Relaxed surfaces of NbTe2 (C2/m)

Miller indices refer to the conventional cell with roughly a = 19.4 Å, b = 3.7 Å, c = 9.6 Å, beta = 133.4°. A slab's termination, or an adsorbate's site, needn't be the most stable one. Unless it was free, the lattice is the bulk crystal's, which may come from another functional.

A (001) slab (6 Nb and 12 Te atoms), relaxed in r2SCAN:
18
Lattice="3.6927 0 0 1.8463 9.784 0 0 0 25.6803" pbc="T T F"
Te 1.846 7.683 7.394
Te 1.846 1.005 7.475
Te 3.693 4.359 7.977
Nb 3.693 6.974 9.325
Nb 1.846 9.769 9.405
Nb 1.846 2.78 9.489
Te 1.846 5.394 10.81
Te 3.693 8.764 11.309
Te 3.693 2.063 11.4
Te 3.693 4.647 14.28
Te 1.846 7.729 14.371
Te 1.846 1.315 14.87
Nb 1.846 3.93 16.191
Nb 3.693 6.724 16.276
Nb 1.846 9.52 16.355
Te 3.693 2.351 17.703
Te 1.846 5.705 18.205
Te 3.693 8.811 18.286
